Relaxed structures from a DFT study of the gas-phase silylation In(CH3)3 + SiHCl3 → In(SiCl3)(CH3)2 + CH4

They can include metastable forms and fragments. Learned potentials proposed many of the starting structures.

A free molecule (2 C, 3 Cl, 6 H, 1 In and 1 Si atoms, singlet), relaxed in ωB97X-D3(BJ):
13
pbc="F F F"
In -0.212 0.061 -0.207
C -0.698 -1.57 -1.503
H 0.194 -1.872 -2.075
H -1.012 -2.438 -0.903
H -1.505 -1.316 -2.205
C -1.238 1.933 -0.075
H -1.889 2.108 -0.943
H -1.862 1.941 0.834
H -0.518 2.761 0.012
Cl 3.238 -1.481 0.593
Si 1.75 -0.304 1.384
Cl 1.095 -1.257 3.09
Cl 2.656 1.435 2
